Relaxed surfaces of MgAl2S4 (R-3m)

Miller indices refer to the conventional cell with roughly a = 3.7 Å, c = 36.5 Å. A slab's termination, or an adsorbate's site, needn't be the most stable one. Unless it was free, the lattice is the bulk crystal's, which may come from another functional.

A (0001) slab (2 Al, 1 Mg and 4 S atoms), relaxed in r2SCAN+rVV10:
7
Lattice="3.6854 0 0 -1.8427 3.1917 0 0 0 23.2901" pbc="T T F"
S 0 0 7.155
Al 1.843 1.064 8.111
S 1.843 1.064 10.266
Mg 0 0 11.645
S 0 2.128 13.024
Al 0 2.128 15.179
S 0 0 16.135
